Relaxed surfaces of Ca2Pd2Sn (C2/c)

Miller indices refer to the conventional cell with roughly a = 10.0 Å, b = 5.6 Å, c = 8.3 Å, beta = 104.2°. A slab's termination, or an adsorbate's site, needn't be the most stable one. Unless it was free, the lattice is the bulk crystal's, which may come from another functional.

A (11-3) slab (20 Ca, 20 Pd and 10 Sn atoms), relaxed in r2SCAN+rVV10:
50
Lattice="5.7231 0 0 1.3748 15.9442 0 0 0 25.9936" pbc="T T F"
Ca 4.883 13.3 7.715
Sn 1.975 15.24 7.813
Pd 6.36 10.618 7.863
Ca 3.463 1.138 8.005
Ca 3.465 6.122 8.17
Sn 6.265 8.001 8.222
Pd 1.939 3.643 8.262
Pd 5.003 3.634 8.28
Ca 3.491 9.871 8.444
Pd 2.059 12.723 8.629
Pd 3.601 14.952 9.954
Ca 0.643 1.686 10.181
Sn 3.458 3.559 10.394
Ca 0.612 5.32 10.377
Pd 2.142 7.897 10.415
Pd 4.825 7.928 10.501
Ca 6.432 10.581 10.673
Sn 3.627 12.379 10.757
Ca 6.5 14.212 10.909
Pd 3.578 0.991 11.146
Pd 5.127 3.217 12.47
Ca 3.548 5.999 12.602
Sn 0.695 7.863 12.675
Ca 3.541 9.621 12.839
Pd 5.129 12.192 13.017
Pd 2.1 12.264 12.977
Ca 3.688 14.835 13.155
Sn 5.159 0.648 13.318
Ca 2.306 2.512 13.392
Pd 0.727 5.294 13.523
Pd 2.276 7.52 14.848
Ca 6.451 10.244 15.085
Sn 3.602 12.077 15.236
Ca 6.519 13.875 15.321
Pd 1.029 0.583 15.493
Pd 3.712 0.614 15.578
Ca 5.242 3.191 15.617
Sn 2.396 4.952 15.6
Ca 5.211 6.825 15.812
Pd 3.628 9.504 16.039
Pd 5.17 11.733 17.365
Ca 3.738 14.584 17.55
Pd 0.851 4.877 17.714
Pd 3.915 4.868 17.732
Sn 5.312 0.511 17.772
Ca 2.389 2.389 17.824
Ca 2.391 7.373 17.988
Pd 6.591 13.837 18.13
Sn 5.254 9.216 18.18
Ca 2.345 11.156 18.279

A (110) slab (12 Ca, 12 Pd and 6 Sn atoms), relaxed in r2SCAN+rVV10:
30
Lattice="5.7231 0 0 -1.6831 8.0484 0 0 0 29.6422" pbc="T T F"
Ca 3.449 5.78 7.727
Pd 0.561 0.284 8.722
Ca 3.386 1.594 8.867
Sn 0.569 6.364 9.175
Pd 2.046 4.251 9.869
Pd 4.767 4.271 9.915
Sn 0.519 2.164 10.573
Ca 3.4 6.976 10.973
Pd 2.182 0.113 11.249
Ca 3.42 2.818 12.317
Ca 0.606 5.208 12.388
Pd 1.885 7.933 13.53
Ca 0.636 1.034 13.819
Sn 3.491 5.826 14.08
Pd -0.724 3.716 14.805
Pd 1.967 3.747 14.838
Sn 3.476 1.638 15.562
Ca 0.608 6.43 15.823
Pd 3.399 7.58 16.112
Ca 0.638 2.255 17.254
Ca 3.547 4.645 17.326
Pd -0.938 7.35 18.393
Ca 3.567 0.488 18.669
Sn 0.725 5.3 19.069
Pd 2.2 3.193 19.727
Pd 4.921 3.213 19.773
Sn 0.675 1.1 20.467
Ca 3.581 5.87 20.775
Pd 0.682 7.18 20.921
Ca 3.518 1.684 21.915

A (101) slab (16 Ca, 16 Pd and 8 Sn atoms), relaxed in r2SCAN+rVV10:
40
Lattice="5.6573 0 0 0 14.323 0 0 0 24.7004" pbc="T T F"
Ca 0.682 2.546 7.917
Pd 3.623 7.098 7.862
Ca 2.147 9.707 7.917
Pd 4.863 14.259 7.862
Sn 3.535 4.488 8.106
Sn 4.951 11.65 8.106
Ca 0.777 6.312 8.489
Ca 2.052 13.473 8.489
Pd 3.48 1.971 8.844
Pd 5.006 9.133 8.844
Pd 1.952 4.094 10.274
Pd 0.877 11.255 10.274
Ca 3.626 6.801 10.684
Ca 4.859 13.963 10.684
Sn 1.95 1.494 10.963
Sn 0.878 8.656 10.963
Ca 4.764 3.344 11.224
Ca 3.722 10.506 11.224
Pd 0.739 6.059 11.633
Pd 2.09 13.22 11.633
Pd 3.568 1.103 13.067
Pd 4.918 8.264 13.067
Ca 1.935 3.817 13.476
Ca 0.894 10.978 13.476
Sn 4.779 5.667 13.738
Sn 3.707 12.829 13.738
Ca 0.798 0.36 14.017
Ca 2.031 7.522 14.017
Pd 4.78 3.068 14.426
Pd 3.706 10.229 14.426
Pd 0.651 5.19 15.857
Pd 2.178 12.352 15.857
Ca 3.606 0.85 16.212
Ca 4.88 8.011 16.212
Sn 0.706 2.673 16.594
Sn 2.123 9.834 16.594
Pd 0.794 0.064 16.838
Ca 3.51 4.616 16.783
Pd 2.034 7.225 16.838
Ca 4.976 11.777 16.783

A (31-2) slab (20 Ca, 20 Pd and 10 Sn atoms), relaxed in r2SCAN+rVV10:
50
Lattice="9.0055 0 0 0.9864 9.7872 0 0 0 26.7474" pbc="T T F"
Ca 8.035 9.776 7.542
Sn 7.079 6.616 7.832
Pd 4.254 1.214 8.047
Pd 9.077 2.364 8.25
Ca 6.078 3.455 8.32
Ca 3.603 6.407 8.259
Sn 2.665 3.267 8.527
Pd 9.516 7.482 8.561
Ca 1.662 0.049 8.935
Pd 5.634 8.542 8.892
Ca 9.086 4.832 9.895
Pd 6.024 5.866 10.211
Sn 7.977 1.591 10.453
Pd 2.039 7.25 10.72
Ca 4.52 1.297 10.857
Pd 1.555 2.331 10.88
Ca 7.939 8.174 10.864
Sn 4.573 7.888 11.222
Pd 6.458 3.539 11.47
Ca 3.476 4.652 11.547
Ca 1.82 9.529 12.586
Pd 6.85 0.862 12.783
Sn 0.801 6.27 12.93
Pd 2.769 2.102 13.287
Ca 8.775 3.135 13.359
Ca 6.352 5.982 13.388
Pd 3.352 7.015 13.46
Sn 5.32 2.846 13.818
Pd 8.277 8.255 13.965
Ca 5.287 9.374 14.161
Ca 2.645 4.465 15.2
Pd 8.669 5.577 15.278
Sn 1.549 1.229 15.526
Ca 7.188 0.943 15.884
Pd 4.566 6.785 15.867
Ca 1.601 7.82 15.89
Pd 4.083 1.866 16.028
Sn 7.15 7.526 16.295
Pd 9.103 3.251 16.537
Ca 6.041 4.285 16.853
Ca 4.46 9.068 17.812
Pd 0.487 0.575 17.855
Pd 5.611 1.635 18.187
Sn 3.456 5.85 18.22
Ca 9.049 5.661 18.427
Ca 2.518 2.71 18.488
Pd 6.05 6.753 18.497
Pd 1.867 7.903 18.7
Sn 8.048 2.5 18.915
Ca 8.078 9.128 19.205

A (11-1) slab (12 Ca, 12 Pd and 6 Sn atoms), relaxed in r2SCAN+rVV10:
30
Lattice="5.7231 0 0 1.2439 8.9191 0 0 0 27.4059" pbc="T T F"
Sn 3.38 5.663 7.548
Ca 3.389 2.349 7.793
Pd 3.481 8.182 8.397
Ca 6.282 7.108 8.458
Pd 4.959 4.344 9.27
Pd 1.901 4.354 9.325
Ca 0.661 1.516 9.956
Pd 3.62 0.561 10.25
Ca 3.516 6.572 10.83
Sn 3.471 3.104 11.094
Sn 6.414 7.968 11.88
Ca 6.34 4.526 12.136
Pd 5.097 1.639 12.683
Ca 2.305 0.506 13.057
Pd 2.192 6.62 13.707
Pd 4.906 6.667 13.699
Ca 3.549 3.862 14.349
Pd 0.757 2.729 14.723
Ca 6.481 8.761 15.269
Sn 6.407 5.319 15.526
Sn 2.383 1.264 16.312
Ca 3.582 6.715 16.576
Pd 2.234 3.808 17.156
Ca 5.193 2.852 17.45
Pd 0.895 0.024 18.136
Pd 3.953 0.015 18.081
Ca 6.539 6.18 18.947
Pd 3.617 5.105 19.009
Ca 2.465 2.02 19.613
Sn 3.718 7.624 19.858

A (011) slab (20 Ca, 20 Pd and 10 Sn atoms), relaxed in r2SCAN+rVV10:
50
Lattice="9.9503 0 0 -1.9361 9.7911 0 0 0 26.5409" pbc="T T F"
Ca 0.493 8.124 7.671
Sn 3.76 8.78 8.009
Pd 1.355 1.14 8.457
Pd 2.636 6.419 8.46
Ca 6.895 9.506 8.607
Ca 6.15 2.218 8.863
Pd 3.805 0.453 9.211
Sn -0.545 2.84 9.187
Pd 0.318 5.336 9.236
Ca 2.693 3.522 9.667
Ca 5.244 6.375 9.782
Sn 8.49 7.023 10.192
Pd 7.634 4.46 10.336
Pd 4.439 9.423 10.523
Ca 1.871 7.693 10.861
Ca 1.219 0.547 11.224
Pd 5.235 3.71 11.371
Pd 6.756 8.613 11.519
Sn 4.492 1.159 11.668
Ca 7.805 1.886 12.073
Ca 0.221 4.736 12.081
Sn 3.528 5.394 12.551
Pd 2.686 2.838 12.718
Pd -0.639 7.703 12.707
Ca 6.794 5.98 12.994
Ca 4.259 8.7 13.547
Pd 0.353 2.05 13.822
Pd 1.742 6.976 13.834
Sn 7.525 9.285 13.99
Ca 2.818 0.152 14.46
Ca 5.184 3.002 14.468
Sn 8.497 3.729 14.873
Pd 4.297 6.066 15.022
Pd 7.754 1.178 15.17
Ca 1.82 4.341 15.317
Ca -0.768 6.986 15.68
Pd 6.615 5.256 16.018
Pd 5.356 0.428 16.205
Sn 2.563 7.656 16.348
Ca 5.809 8.304 16.759
Ca 0.346 1.366 16.874
Pd -0.765 4.435 17.33
Pd 0.785 9.343 17.304
Sn 3.584 2.048 17.354
Ca 6.84 2.67 17.678
Ca 4.158 5.173 17.933
Pd 1.684 3.748 18.084
Pd -1.533 8.26 18.081
Sn 7.294 5.899 18.532
Ca 0.61 6.555 18.87

A (100) slab (12 Ca, 12 Pd and 6 Sn atoms), relaxed in r2SCAN+rVV10:
30
Lattice="5.6573 0 0 0 8.2225 0 0 0 27.5904" pbc="T T F"
Ca 4.727 0.802 7.455
Ca 0.931 4.913 7.455
Pd 3.703 3.686 7.848
Pd 1.954 7.797 7.848
Sn 1.934 2.002 8.884
Sn 3.724 6.113 8.884
Pd 3.62 0.298 10.236
Pd 2.037 4.409 10.236
Ca 4.834 3.181 10.403
Ca 0.823 7.292 10.403
Ca 1.994 2.038 12.328
Ca 3.664 6.149 12.328
Pd 4.9 0.832 12.539
Pd 0.758 4.943 12.539
Sn 4.761 3.227 13.795
Sn 0.896 7.338 13.795
Pd 0.758 1.511 15.051
Pd 4.9 5.622 15.051
Ca 3.664 0.305 15.262
Ca 1.994 4.417 15.262
Ca 4.834 3.273 17.188
Ca 0.823 7.384 17.188
Pd 2.037 2.045 17.354
Pd 3.62 6.157 17.354
Sn 3.724 0.341 18.707
Sn 1.934 4.452 18.707
Pd 3.703 2.768 19.743
Pd 1.954 6.879 19.743
Ca 0.931 1.541 20.135
Ca 4.727 5.652 20.135

A (021) slab (16 Ca, 16 Pd and 8 Sn atoms), relaxed in r2SCAN+rVV10:
40
Lattice="9.0055 0 0 -3.358 9.3666 0 0 0 24.4694" pbc="T T F"
Pd 3.99 6.364 7.727
Ca 6.943 2.013 7.839
Pd 0.317 3.997 7.959
Sn 5.293 8.61 8.109
Ca -0.282 9.218 8.093
Sn 1.393 6.388 8.284
Ca -1.956 5.826 8.393
Ca 3.216 3.599 8.576
Pd 0.741 1.533 8.854
Pd 2.667 8.684 8.87
Pd 4.773 1.423 10.034
Pd -2.198 8.33 10.315
Ca 4.165 6.532 10.527
Sn 6.002 3.686 10.693
Ca 0.424 4.18 10.768
Sn 2.263 1.316 11.025
Ca 7.785 0.827 11.061
Ca 0.764 7.848 11.268
Pd -1.844 5.979 11.535
Pd 3.443 3.668 11.6
Pd 7.492 3.388 12.935
Pd 2.205 5.698 12.87
Ca 4.883 1.519 13.202
Sn 3.384 8.051 13.445
Ca -2.137 8.539 13.408
Ca 5.223 5.187 13.702
Sn -0.354 5.681 13.777
Ca 1.483 2.835 13.943
Pd 7.846 1.036 14.154
Pd 0.874 7.943 14.435
Pd 2.98 0.683 15.6
Pd 4.907 7.833 15.615
Ca 2.431 5.768 15.894
Ca 7.604 3.541 16.076
Sn 4.255 2.978 16.185
Ca 5.929 0.149 16.377
Sn 0.355 0.756 16.36
Pd 5.331 5.37 16.51
Ca -1.295 7.354 16.631
Pd 1.657 3.003 16.742

A (111) slab (12 Ca, 12 Pd and 6 Sn atoms), relaxed in r2SCAN+rVV10:
30
Lattice="5.7231 0 0 1.113 9.9184 0 0 0 26.4847" pbc="T T F"
Ca 4.819 0.35 7.725
Ca 3.379 7.413 8.044
Pd 1.947 0.592 8.519
Sn 0.669 2.892 8.788
Pd 2.102 5.05 9.321
Pd 4.833 4.987 9.304
Sn 6.284 7.177 9.634
Pd 4.681 9.208 10.198
Ca 3.455 2.539 10.554
Ca 0.645 0.229 11.085
Ca 3.409 6.782 11.514
Ca 0.608 4.539 11.837
Pd 6.206 7.683 12.311
Sn 4.593 9.784 12.83
Pd 4.989 2.048 13.225
Pd 1.978 2.045 13.26
Sn 3.487 4.227 13.654
Pd 1.874 6.328 14.174
Ca 1.748 9.471 14.648
Ca 4.671 7.229 14.971
Ca 0.598 3.863 15.399
Ca 3.512 1.553 15.93
Pd 3.399 4.803 16.286
Sn 1.796 6.834 16.851
Pd 3.247 9.024 17.18
Pd 5.978 8.961 17.164
Sn 0.575 1.2 17.697
Pd 5.02 3.501 17.966
Ca 4.701 6.598 18.441
Ca 2.148 3.742 18.76

A (311) slab (20 Ca, 20 Pd and 10 Sn atoms), relaxed in r2SCAN+rVV10:
50
Lattice="9.8368 0 0 3.9011 9.1867 0 0 0 26.2484" pbc="T T F"
Ca 9.574 3.315 7.54
Pd 5.513 6.393 7.715
Sn 6.406 3.945 7.874
Ca 10.427 7.748 8.061
Pd 2.332 1.618 8.178
Ca 3.182 4.613 8.281
Sn 7.213 8.292 8.343
Pd 7.415 1.561 8.41
Pd 8.204 5.782 8.704
Ca 4.041 8.956 8.743
Ca 4.794 1.761 9.928
Pd 10.512 5.051 9.871
Sn 1.424 2.506 10.427
Ca 5.723 6.088 10.524
Pd 7.413 0.044 10.572
Ca 8.035 3.219 10.773
Sn 12.3 6.786 10.823
Pd 6.335 9.165 10.777
Pd 3.288 4.26 11.271
Ca 8.938 7.451 11.264
Ca 9.726 0.337 12.496
Pd 5.588 3.579 12.479
Sn 6.371 1.023 12.86
Ca 10.668 4.637 13.009
Pd 11.3 7.714 13.142
Pd 6.415 7.837 13.107
Ca 3.146 1.727 13.239
Sn 7.443 5.341 13.388
Pd 8.226 2.785 13.77
Ca 4.088 6.027 13.752
Pd 10.526 2.104 14.977
Ca 8.778 8.1 14.985
Sn 5.415 8.764 15.425
Ca 5.779 3.145 15.476
Pd 11.38 6.386 15.471
Ca 8.092 0.276 15.725
Pd 6.401 6.32 15.677
Sn 2.553 3.858 15.822
Ca 9.02 4.603 16.32
Pd 3.302 1.313 16.378
Pd 5.61 0.582 17.544
Ca 3.837 6.594 17.505
Pd 6.399 4.803 17.838
Sn 10.502 7.258 17.905
Ca 0.795 1.751 17.967
Pd 11.482 4.746 18.071
Ca 7.288 7.803 18.188
Sn 7.408 2.419 18.374
Pd 12.202 9.158 18.534
Ca 4.24 3.049 18.709

A (312) slab (20 Ca, 20 Pd and 10 Sn atoms), relaxed in r2SCAN+rVV10:
50
Lattice="9.8368 0 0 -1.0553 10.8864 0 0 0 25.0941" pbc="T T F"
Ca 6.324 3.037 7.655
Sn 3.158 3.536 8.042
Pd 4.244 1.102 8.144
Ca -0.356 7.828 8.142
Pd 2.201 6.024 8.391
Pd 7.293 5.896 8.579
Sn 6.293 8.345 8.597
Ca 0.012 4.228 8.7
Pd 5.453 10.803 8.875
Ca 3.079 8.972 9.126
Ca 1.735 0.934 9.599
Pd 8.105 9.852 9.864
Sn 8.288 1.469 10.016
Ca 4.686 5.782 10.111
Pd 7.337 3.925 10.343
Pd 2.285 3.825 10.605
Ca 4.91 2.086 10.718
Sn 1.379 6.392 10.813
Pd 0.599 8.95 10.88
Ca 7.941 6.963 11.266
Ca 5.609 9.818 11.68
Pd 3.22 7.883 12.048
Sn 2.362 10.418 12.281
Ca -0.184 3.811 12.413
Pd 7.379 1.885 12.522
Pd 2.381 2.001 12.573
Ca 0.108 0.075 12.681
Sn 6.344 4.354 12.813
Pd 5.486 6.89 13.046
Ca 3.096 4.955 13.414
Ca 0.764 7.81 13.828
Pd 8.106 5.822 14.214
Sn 7.326 8.38 14.281
Ca 4.851 1.801 14.376
Pd 7.475 0.061 14.489
Pd 1.368 10.847 14.751
Ca 4.019 8.99 14.983
Sn 1.473 2.417 15.078
Pd 0.601 4.921 15.23
Ca 8.026 2.952 15.495
Ca 5.627 5.8 15.968
Pd 3.253 3.97 16.219
Ca 8.693 10.544 16.394
Sn 2.412 6.427 16.497
Pd 1.412 8.876 16.515
Pd 6.504 8.748 16.703
Pd 5.516 2.784 16.95
Ca 9.061 6.945 16.952
Sn 6.603 0.35 17.052
Ca 3.437 0.85 17.439

A (31-1) slab (16 Ca, 16 Pd and 8 Sn atoms), relaxed in r2SCAN+rVV10:
40
Lattice="9.0055 0 0 -4.3444 8.8254 0 0 0 26.1683" pbc="T T F"
Pd 6.781 1.906 7.723
Ca 0.579 2.442 8.423
Pd -0.434 7.19 8.502
Ca -2.276 4.775 8.584
Sn -2.866 8.134 8.623
Ca 2.756 7.801 8.763
Sn 3.369 4.449 9.121
Ca 4.195 1.215 9.19
Pd 0.908 5.208 9.537
Pd 7.136 1.905 10.258
Pd 4.911 6.342 10.278
Pd 2.175 2.894 10.994
Ca -1.084 7.019 11.255
Sn -0.342 3.78 11.412
Ca 0.414 0.393 11.518
Ca 5.215 3.562 11.8
Sn 5.991 0.188 11.925
Ca 2.366 5.769 12.08
Pd 3.449 0.97 12.333
Pd 5.354 6.462 13.001
Pd 7.522 2.059 13.168
Pd 0.421 7.551 13.835
Ca 1.504 2.752 14.089
Sn -2.121 8.333 14.243
Ca -1.345 4.959 14.368
Ca 3.457 8.128 14.65
Sn 4.212 4.741 14.757
Ca 4.955 1.502 14.913
Pd 1.696 5.627 15.175
Pd -1.04 2.179 15.89
Pd 5.74 6.616 15.91
Pd 2.963 3.314 16.631
Sn 0.502 4.072 17.047
Ca -0.325 7.306 16.979
Ca 1.114 0.72 17.406
Sn 6.737 0.387 17.546
Ca 6.146 3.746 17.585
Pd 4.305 1.331 17.667
Ca 3.291 6.079 17.746
Pd -2.91 6.615 18.445
